Relaxed structures: amorphous La0.8Si0.2O1.37N0.15 on 4H-SiC

The learned potential PET-MAD made the insulator by melting and quenching. DFT then relaxed each cell, the stacks only partly.

A periodic stack with two interfaces, and hydrogen caps where the channel is cut (C120H24La28N6O59Si127), relaxed in r2SCAN:
364
Lattice="9.2284 5.328 0 -9.2284 5.328 0 0 0 45.553" pbc="T T T"
Si -3.033 5.323 0.134
Si 0.011 5.31 0.08
Si -1.525 7.993 0.058
Si -4.596 2.662 0.354
C -0.001 1.753 0.594
C 3.098 1.79 0.619
C -7.652 4.439 0.597
C 1.557 4.437 0.606
C 4.624 4.434 0.584
C 0.021 7.102 0.611
C 3.08 7.089 0.574
C 6.169 7.063 0.56
C -1.513 9.771 0.613
C -4.592 4.442 0.665
C -1.515 4.415 0.702
C -3.067 7.099 0.669
Si 0.001 1.771 2.482
Si 3.076 1.783 2.5
Si -7.69 4.443 2.486
Si -1.526 4.431 2.548
Si 1.546 4.433 2.497
Si 4.614 4.434 2.48
Si 7.694 4.443 2.492
Si -3.075 7.108 2.536
Si 0.002 7.11 2.511
Si 3.07 7.097 2.53
Si 6.163 7.086 2.526
Si -4.615 4.446 2.568
C -1.538 0.888 3.142
C 1.538 0.888 3.142
C -6.152 3.552 3.142
C -3.076 3.552 3.142
C 0 3.552 3.142
C 3.076 3.552 3.142
C 6.152 3.552 3.142
C -4.614 6.216 3.142
C -1.538 6.216 3.142
C 1.538 6.216 3.142
C 4.614 6.216 3.142
C 0 8.88 3.142
Si -1.538 0.888 5.036
Si 1.538 0.888 5.036
Si -6.152 3.552 5.036
Si -3.076 3.552 5.036
Si 0 3.552 5.036
Si 3.076 3.552 5.036
Si 6.152 3.552 5.036
Si -4.614 6.216 5.036
Si -1.538 6.216 5.036
Si 1.538 6.216 5.036
Si 4.614 6.216 5.036
Si 0 8.88 5.036
C -3.076 1.776 5.666
C 0 1.776 5.666
C 3.076 1.776 5.666
C -7.69 4.44 5.666
C -4.614 4.44 5.666
C -1.538 4.44 5.666
C 1.538 4.44 5.666
C 4.614 4.44 5.666
C 7.69 4.44 5.666
C -3.076 7.104 5.666
C 0 7.104 5.666
C 3.076 7.104 5.666
Si -3.076 1.776 7.554
Si 0 1.776 7.554
Si 3.076 1.776 7.554
Si -7.69 4.44 7.554
Si -4.614 4.44 7.554
Si -1.538 4.44 7.554
Si 1.538 4.44 7.554
Si 4.614 4.44 7.554
Si 7.69 4.44 7.554
Si -3.076 7.104 7.554
Si 0 7.104 7.554
Si 3.076 7.104 7.554
C 0 0 8.178
C -4.614 2.664 8.178
C -1.538 2.664 8.178
C 1.538 2.664 8.178
C 4.614 2.664 8.178
C -6.152 5.328 8.178
C -3.076 5.328 8.178
C 0 5.328 8.178
C 3.076 5.328 8.178
C 6.152 5.328 8.178
C -1.538 7.992 8.178
C 1.538 7.992 8.178
Si 0 0 10.071
Si -4.614 2.664 10.071
Si -1.538 2.664 10.071
Si 1.538 2.664 10.071
Si 4.614 2.664 10.071
Si -6.152 5.328 10.071
Si -3.076 5.328 10.071
Si 0 5.328 10.071
Si 3.076 5.328 10.071
Si 6.152 5.328 10.071
Si -1.538 7.992 10.071
Si 1.538 7.992 10.071
C -3.076 1.776 10.702
C 0 1.776 10.702
C 3.076 1.776 10.702
C -7.69 4.44 10.702
C -4.614 4.44 10.702
C -1.538 4.44 10.702
C 1.538 4.44 10.702
C 4.614 4.44 10.702
C 7.69 4.44 10.702
C -3.076 7.104 10.702
C 0 7.104 10.702
C 3.076 7.104 10.702
H -3.076 1.776 11.772
H 0 1.776 11.772
H 3.076 1.776 11.772
H -7.69 4.44 11.772
H -4.614 4.44 11.772
H -1.538 4.44 11.772
H 1.538 4.44 11.772
H 4.614 4.44 11.772
H 7.69 4.44 11.772
H -3.076 7.104 11.772
H 0 7.104 11.772
H 3.076 7.104 11.772
H -3.076 1.776 15.632
H 0 1.776 15.632
H 3.076 1.776 15.632
H -7.69 4.44 15.632
H -4.614 4.44 15.632
H -1.538 4.44 15.632
H 1.538 4.44 15.632
H 4.614 4.44 15.632
H 7.69 4.44 15.632
H -3.076 7.104 15.632
H 0 7.104 15.632
H 3.076 7.104 15.632
C -3.076 1.776 16.702
C 0 1.776 16.702
C 3.076 1.776 16.702
C -7.69 4.44 16.702
C -4.614 4.44 16.702
C -1.538 4.44 16.702
C 1.538 4.44 16.702
C 4.614 4.44 16.702
C 7.69 4.44 16.702
C -3.076 7.104 16.702
C 0 7.104 16.702
C 3.076 7.104 16.702
Si 0 0 17.333
Si -4.614 2.664 17.333
Si -1.538 2.664 17.333
Si 1.538 2.664 17.333
Si 4.614 2.664 17.333
Si -6.152 5.328 17.333
Si -3.076 5.328 17.333
Si 0 5.328 17.333
Si 3.076 5.328 17.333
Si 6.152 5.328 17.333
Si -1.538 7.992 17.333
Si 1.538 7.992 17.333
C 0 0 19.227
C -4.614 2.664 19.227
C -1.538 2.664 19.227
C 1.538 2.664 19.227
C 4.614 2.664 19.227
C -6.152 5.328 19.227
C -3.076 5.328 19.227
C 0 5.328 19.227
C 3.076 5.328 19.227
C 6.152 5.328 19.227
C -1.538 7.992 19.227
C 1.538 7.992 19.227
Si -3.076 1.776 19.85
Si 0 1.776 19.85
Si 3.076 1.776 19.85
Si -7.69 4.44 19.85
Si -4.614 4.44 19.85
Si -1.538 4.44 19.85
Si 1.538 4.44 19.85
Si 4.614 4.44 19.85
Si 7.69 4.44 19.85
Si -3.076 7.104 19.85
Si 0 7.104 19.85
Si 3.076 7.104 19.85
C -3.076 1.776 21.738
C 0 1.776 21.738
C 3.076 1.776 21.738
C -7.69 4.44 21.738
C -4.614 4.44 21.738
C -1.538 4.44 21.738
C 1.538 4.44 21.738
C 4.614 4.44 21.738
C 7.69 4.44 21.738
C -3.076 7.104 21.738
C 0 7.104 21.738
C 3.076 7.104 21.738
Si -1.538 0.888 22.369
Si 1.538 0.888 22.369
Si -6.152 3.552 22.369
Si -3.076 3.552 22.369
Si 0 3.552 22.369
Si 3.076 3.552 22.369
Si 6.152 3.552 22.369
Si -4.614 6.216 22.369
Si -1.538 6.216 22.369
Si 1.538 6.216 22.369
Si 4.614 6.216 22.369
Si 0 8.88 22.369
C -1.538 0.888 24.262
C 1.538 0.888 24.262
C -6.152 3.552 24.262
C -3.076 3.552 24.262
C 0 3.552 24.262
C 3.076 3.552 24.262
C 6.152 3.552 24.262
C -4.614 6.216 24.262
C -1.538 6.216 24.262
C 1.538 6.216 24.262
C 4.614 6.216 24.262
C 0 8.88 24.262
Si -0.006 1.777 24.897
Si -7.689 4.449 24.862
Si -4.614 4.442 24.901
Si -1.544 4.437 24.918
Si 1.531 4.443 24.867
Si 4.619 4.442 24.919
Si 7.678 4.443 24.919
Si -6.159 7.096 24.893
Si -3.078 7.111 24.903
Si -0.007 7.098 24.86
Si 3.083 7.097 24.858
Si 6.151 7.096 24.938
C -7.692 4.454 26.71
C 1.507 4.455 26.736
C -0.011 7.093 26.725
C 3.076 7.092 26.733
C -0.019 1.781 26.789
C 3.038 1.769 26.793
C -1.567 4.44 26.822
C 4.596 4.446 26.83
C 7.663 4.449 26.811
C -4.625 4.452 26.791
C -3.092 7.132 26.794
C 6.136 7.088 26.88
Si 1.516 8.002 27.209
Si 1.504 2.687 27.325
Si 3.044 5.323 27.349
Si 4.564 2.66 27.412
Si -0.039 5.344 27.428
Si -3.101 5.366 27.44
Si -1.51 7.996 27.377
Si 4.594 8 27.371
Si 0.001 10.638 27.385
Si -1.545 2.656 27.492
Si -6.175 5.328 27.46
Si 6.13 5.3 27.631
O 1.647 8.066 28.852
O 4.422 2.598 29.038
O 1.508 2.95 29.017
O -9.147 5.283 28.986
O 2.834 5.27 29.045
O -1.325 7.909 29.007
O -1.502 2.607 29.129
O -3.12 5.479 29.063
O 4.303 8.05 29.064
N -6.207 5.182 29.19
N 0.069 5.336 29.156
N 6.061 5.191 29.366
Si 2.909 8.898 29.547
Si 1.435 4.52 29.629
La -3.042 8.454 30.422
La -0.944 0.706 30.741
La 2.82 1.894 30.748
La -2.272 4.258 30.666
La 0.2 7.342 30.725
La 4.359 6.276 30.975
O 2.622 8.32 31.032
O 1.646 4.384 31.227
O -2.893 1.882 31.744
O 1.214 0.886 31.803
O -1.073 9.046 31.792
O 4.448 3.852 31.934
O -0.968 5.705 32.06
O -3.894 4.675 32.459
La -6.33 4.544 32.826
O 3.645 7.492 33.297
Si 4.308 3.374 33.507
La 0.541 4.681 33.539
O -5.527 7.153 33.464
La -3.454 2.558 33.939
La -3.257 5.99 34.209
O -3.435 8.508 34.217
La -0.858 9.192 34.315
O 3.522 4.496 34.365
O 0.226 6.668 34.615
N 1.4 9.627 34.594
O -1.456 4.09 34.707
O 7.173 5.9 35.022
O -4.957 4.55 35.145
La 2.449 7.537 35.391
O 1.235 3.061 35.618
La -6.763 6.004 35.876
O 4.816 7.187 36.019
La 5.211 4.97 36.163
La -0.921 2.185 36.35
O -3.144 6.086 36.643
O -1.323 8.331 36.572
O 1.963 5.466 36.72
La -0.832 6.022 36.661
Si 1.962 3.847 36.877
O 3.451 3.251 37.167
O 0.454 0.59 37.401
La -4.338 3.835 37.705
O 1.988 8.308 37.698
O -2 3.541 37.777
O -5.768 5.817 37.984
O 0.97 3.583 38.179
La -3.914 7.297 38.391
La -0.114 9.114 38.357
O 5.949 4.549 38.606
O 4.57 6.856 38.785
O -0.317 6.649 38.901
La 2.176 6.38 39.143
La 1.587 1.416 39.341
O -3.344 5.475 39.631
Si 5.263 5.628 39.623
La -0.965 4.326 39.764
O 3.962 5.045 40.505
O 0.398 10.333 40.541
O 6.219 6.317 40.759
O 0.192 2.562 40.909
O 1.002 5.225 41.03
O -6.121 6.774 41.137
O 2.054 7.707 41.136
O -2.817 8.248 41.72
O -1.68 4.999 41.91
La -4.042 5.921 41.885
O -4.872 3.73 42.046
La -1.073 0.993 42.102
La 2.303 3.588 42.068
La 0.079 6.971 42.095
La -7.148 4.502 42.257
La 4.266 6.879 42.259
Si -2.973 8.802 43.213
Si -1.576 4.429 43.403
N 6.212 5.112 43.692
N -1.633 2.82 43.794
O 3.062 5.34 43.819
O 0.14 10.567 43.844
O 1.534 2.639 43.914
O -4.336 8.017 43.878
O 1.54 7.953 43.859
O -0.211 5.246 43.972
O -5.886 5.431 43.954
O -1.658 8.018 43.962
O -2.877 5.258 44.053
Si 3.088 5.291 45.444
Si 6.173 5.266 45.41
Si 1.538 2.644 45.51
Si -1.519 2.656 45.493
Si -9.187 5.306 45.467
Si -6.117 5.36 45.528
Si -4.59 7.983 45.543
Si 1.543 8.009 45.481

A periodic stack with two interfaces, and hydrogen caps where the channel is cut (C120H24La28N6O59Si127), relaxed in r2SCAN:
364
Lattice="9.2284 5.328 0 -9.2284 5.328 0 0 0 45.9213" pbc="T T T"
Si -3.012 5.302 -0.003
Si 6.087 5.31 -0.002
Si 9.114 5.311 0.027
Si -1.569 8.019 -0.001
Si 3.064 5.275 0.053
Si 1.503 7.987 0.401
C -0.017 1.756 0.582
C 3.054 1.764 0.581
C -4.616 4.441 0.57
C -1.492 4.424 0.61
C 1.526 4.416 0.632
C -7.717 4.461 0.564
C -3.069 7.09 0.605
C 3.056 7.092 0.635
C 6.11 7.104 0.606
C 4.593 4.397 0.65
C 7.634 4.433 0.672
C -0.047 7.128 0.678
Si -3.082 1.782 2.489
Si -0.005 1.777 2.488
Si 3.076 1.777 2.478
Si -4.608 4.442 2.477
Si -1.524 4.431 2.489
Si 1.533 4.423 2.5
Si 4.61 4.423 2.513
Si 7.674 4.441 2.529
Si -7.693 4.454 2.537
Si -3.076 7.105 2.497
Si -0.018 7.101 2.565
Si 3.08 7.097 2.553
C -1.538 0.888 3.142
C 1.538 0.888 3.142
C -6.152 3.552 3.142
C -3.076 3.552 3.142
C 0 3.552 3.142
C 3.076 3.552 3.142
C 6.152 3.552 3.142
C -4.614 6.216 3.142
C -1.538 6.216 3.142
C 1.538 6.216 3.142
C 4.614 6.216 3.142
C 0 8.88 3.142
Si -1.538 0.888 5.036
Si 1.538 0.888 5.036
Si -6.152 3.552 5.036
Si -3.076 3.552 5.036
Si 0 3.552 5.036
Si 3.076 3.552 5.036
Si 6.152 3.552 5.036
Si -4.614 6.216 5.036
Si -1.538 6.216 5.036
Si 1.538 6.216 5.036
Si 4.614 6.216 5.036
Si 0 8.88 5.036
C -3.076 1.776 5.666
C 0 1.776 5.666
C 3.076 1.776 5.666
C -7.69 4.44 5.666
C -4.614 4.44 5.666
C -1.538 4.44 5.666
C 1.538 4.44 5.666
C 4.614 4.44 5.666
C 7.69 4.44 5.666
C -3.076 7.104 5.666
C 0 7.104 5.666
C 3.076 7.104 5.666
Si -3.076 1.776 7.554
Si 0 1.776 7.554
Si 3.076 1.776 7.554
Si -7.69 4.44 7.554
Si -4.614 4.44 7.554
Si -1.538 4.44 7.554
Si 1.538 4.44 7.554
Si 4.614 4.44 7.554
Si 7.69 4.44 7.554
Si -3.076 7.104 7.554
Si 0 7.104 7.554
Si 3.076 7.104 7.554
C 0 0 8.178
C -4.614 2.664 8.178
C -1.538 2.664 8.178
C 1.538 2.664 8.178
C 4.614 2.664 8.178
C -6.152 5.328 8.178
C -3.076 5.328 8.178
C 0 5.328 8.178
C 3.076 5.328 8.178
C 6.152 5.328 8.178
C -1.538 7.992 8.178
C 1.538 7.992 8.178
Si 0 0 10.071
Si -4.614 2.664 10.071
Si -1.538 2.664 10.071
Si 1.538 2.664 10.071
Si 4.614 2.664 10.071
Si -6.152 5.328 10.071
Si -3.076 5.328 10.071
Si 0 5.328 10.071
Si 3.076 5.328 10.071
Si 6.152 5.328 10.071
Si -1.538 7.992 10.071
Si 1.538 7.992 10.071
C -3.076 1.776 10.702
C 0 1.776 10.702
C 3.076 1.776 10.702
C -7.69 4.44 10.702
C -4.614 4.44 10.702
C -1.538 4.44 10.702
C 1.538 4.44 10.702
C 4.614 4.44 10.702
C 7.69 4.44 10.702
C -3.076 7.104 10.702
C 0 7.104 10.702
C 3.076 7.104 10.702
H -3.076 1.776 11.772
H 0 1.776 11.772
H 3.076 1.776 11.772
H -7.69 4.44 11.772
H -4.614 4.44 11.772
H -1.538 4.44 11.772
H 1.538 4.44 11.772
H 4.614 4.44 11.772
H 7.69 4.44 11.772
H -3.076 7.104 11.772
H 0 7.104 11.772
H 3.076 7.104 11.772
H -3.076 1.776 15.632
H 0 1.776 15.632
H 3.076 1.776 15.632
H -7.69 4.44 15.632
H -4.614 4.44 15.632
H -1.538 4.44 15.632
H 1.538 4.44 15.632
H 4.614 4.44 15.632
H 7.69 4.44 15.632
H -3.076 7.104 15.632
H 0 7.104 15.632
H 3.076 7.104 15.632
C -3.076 1.776 16.702
C 0 1.776 16.702
C 3.076 1.776 16.702
C -7.69 4.44 16.702
C -4.614 4.44 16.702
C -1.538 4.44 16.702
C 1.538 4.44 16.702
C 4.614 4.44 16.702
C 7.69 4.44 16.702
C -3.076 7.104 16.702
C 0 7.104 16.702
C 3.076 7.104 16.702
Si 0 0 17.333
Si -4.614 2.664 17.333
Si -1.538 2.664 17.333
Si 1.538 2.664 17.333
Si 4.614 2.664 17.333
Si -6.152 5.328 17.333
Si -3.076 5.328 17.333
Si 0 5.328 17.333
Si 3.076 5.328 17.333
Si 6.152 5.328 17.333
Si -1.538 7.992 17.333
Si 1.538 7.992 17.333
C 0 0 19.227
C -4.614 2.664 19.227
C -1.538 2.664 19.227
C 1.538 2.664 19.227
C 4.614 2.664 19.227
C -6.152 5.328 19.227
C -3.076 5.328 19.227
C 0 5.328 19.227
C 3.076 5.328 19.227
C 6.152 5.328 19.227
C -1.538 7.992 19.227
C 1.538 7.992 19.227
Si -3.076 1.776 19.85
Si 0 1.776 19.85
Si 3.076 1.776 19.85
Si -7.69 4.44 19.85
Si -4.614 4.44 19.85
Si -1.538 4.44 19.85
Si 1.538 4.44 19.85
Si 4.614 4.44 19.85
Si 7.69 4.44 19.85
Si -3.076 7.104 19.85
Si 0 7.104 19.85
Si 3.076 7.104 19.85
C -3.076 1.776 21.738
C 0 1.776 21.738
C 3.076 1.776 21.738
C -7.69 4.44 21.738
C -4.614 4.44 21.738
C -1.538 4.44 21.738
C 1.538 4.44 21.738
C 4.614 4.44 21.738
C 7.69 4.44 21.738
C -3.076 7.104 21.738
C 0 7.104 21.738
C 3.076 7.104 21.738
Si -1.538 0.888 22.369
Si 1.538 0.888 22.369
Si -6.152 3.552 22.369
Si -3.076 3.552 22.369
Si 0 3.552 22.369
Si 3.076 3.552 22.369
Si 6.152 3.552 22.369
Si -4.614 6.216 22.369
Si -1.538 6.216 22.369
Si 1.538 6.216 22.369
Si 4.614 6.216 22.369
Si 0 8.88 22.369
C -1.538 0.888 24.262
C 1.538 0.888 24.262
C -6.152 3.552 24.262
C -3.076 3.552 24.262
C 0 3.552 24.262
C 3.076 3.552 24.262
C 6.152 3.552 24.262
C -4.614 6.216 24.262
C -1.538 6.216 24.262
C 1.538 6.216 24.262
C 4.614 6.216 24.262
C 0 8.88 24.262
Si 1.53 4.438 24.838
Si -3.082 7.096 24.847
Si -3.06 1.778 24.921
Si 0.007 1.77 24.94
Si -7.691 4.441 24.936
Si -4.614 4.436 24.928
Si -1.536 4.436 24.907
Si 4.625 4.431 24.851
Si 7.701 4.455 24.903
Si -6.152 7.095 24.912
Si 0.007 7.111 24.884
Si 3.079 7.118 24.861
C 1.538 4.46 26.731
C -3.072 7.098 26.696
C -3.036 1.768 26.804
C -7.673 4.436 26.82
C -4.606 4.429 26.835
C -1.51 4.441 26.807
C 4.638 4.421 26.792
C 7.705 4.46 26.789
C -6.137 7.111 26.793
C 0.029 7.123 26.76
C 3.102 7.121 26.788
C 0.034 1.788 26.853
Si 3.094 5.331 26.991
Si -1.526 8 27.245
Si -3.062 5.323 27.333
Si 1.586 2.703 27.444
Si 0.021 5.368 27.41
Si -4.602 7.956 27.371
Si -4.553 2.638 27.475
Si -1.51 2.665 27.507
Si -9.195 5.324 27.509
Si 6.174 5.333 27.475
Si 1.558 8.005 27.481
Si -6.162 5.343 27.561
O -1.685 7.873 28.895
O 1.709 2.998 29.03
O 0.153 5.41 29.021
O -2.992 5.567 29.009
O -4.342 7.884 29.032
O -1.543 2.727 29.139
O 6.058 5.245 29.076
O 4.661 7.813 29.076
O 1.617 7.876 29.103
O 0.002 10.6 29.137
N -6.219 5.446 29.226
Si -3 7.129 29.55
La 2.4 5.543 30.353
La 1.711 1.384 30.646
La -0.112 8.695 30.642
La -1.186 4.592 30.73
La -5.407 3.89 30.757
La 6.544 6.623 30.823
O -2.638 7.103 31.101
O -3.146 3.586 31.618
O 2.896 3.621 31.687
O 3.604 6.903 31.745
O 7.998 4.987 31.784
O 1.68 9.246 32.03
O -0.333 2.789 32.103
N 0.776 5.824 32.074
O -5.726 6.165 32.272
La -4.346 7.956 32.603
La 1.242 3.888 33.319
La 2.061 7.49 33.462
O 6.288 6.44 33.659
La -2.856 3.397 33.876
La 8.368 5.268 33.976
O -3.394 5.953 34.179
O -2.793 8.992 34.379
O 3.45 3.122 34.635
La -5.76 5.601 34.554
O 0.205 8.548 34.663
O -5.096 3.327 34.763
La 4.882 5.221 35.168
O 1.24 0.836 35.324
O -0.356 3.791 35.277
La -1.667 7.107 35.253
O 2.128 5.727 35.673
O -2.458 2.482 36.203
La 1.94 3.011 36.462
Si -1.232 3.473 36.623
La 1.069 9.584 36.926
O 7.951 4.654 37.092
O -1.971 4.861 37.088
O -5.825 5.165 37.059
Si 1.686 6.39 37.122
O 0.215 7.12 37.185
La -4.33 3.391 37.311
O -2.78 7.717 37.277
N 5.243 4.954 37.48
O 2.811 7.514 37.59
O -0.26 2.79 37.748
Si 6.575 3.973 37.691
O 1.693 5.244 38.277
O 2.769 2.774 38.518
La -1.649 6.387 38.895
O -8.13 5.438 38.977
La -1.137 0.834 39.344
La -5.903 6.112 39.25
O -2.101 9.115 39.326
O -3.798 4.878 39.376
La 4.066 5.782 39.411
N -3.249 2.187 39.564
La 0.954 3.56 39.848
O -1.368 4.37 40.103
Si -2.922 3.723 40.203
O 4.992 3.987 40.791
Si -2.683 8.839 40.909
O -2.609 7.212 41.068
O -0.198 1.999 41.225
O -6.157 6.891 41.546
O 1.43 4.798 41.675
O 3.816 6.318 41.695
O -3.216 3.873 41.812
N 7.449 4.5 41.934
La 1.2 0.782 42.674
La 3.477 3.847 42.686
La -4.229 5.897 42.741
La 5.915 6.817 42.722
O 0.63 8.87 42.706
La -0.757 4.257 42.867
La 1.971 6.914 43.017
Si -0.87 9.259 43.246
O -1.607 2.578 44.25
O 1.475 2.651 44.178
O -6.186 5.335 44.184
N 0.265 5.693 44.213
O -4.597 7.831 44.243
O 4.393 7.915 44.225
O 6.009 5.243 44.319
O 8.871 5.2 44.298
O -2.828 5.274 44.305
O -1.494 8.154 44.273
O 3.121 5.327 44.365
Si 1.517 2.661 45.832
Si -6.138 5.336 45.82
Si 0.057 5.38 45.846
Si 4.581 7.995 45.833
Si -1.57 2.642 45.883
Si -4.616 7.952 45.879
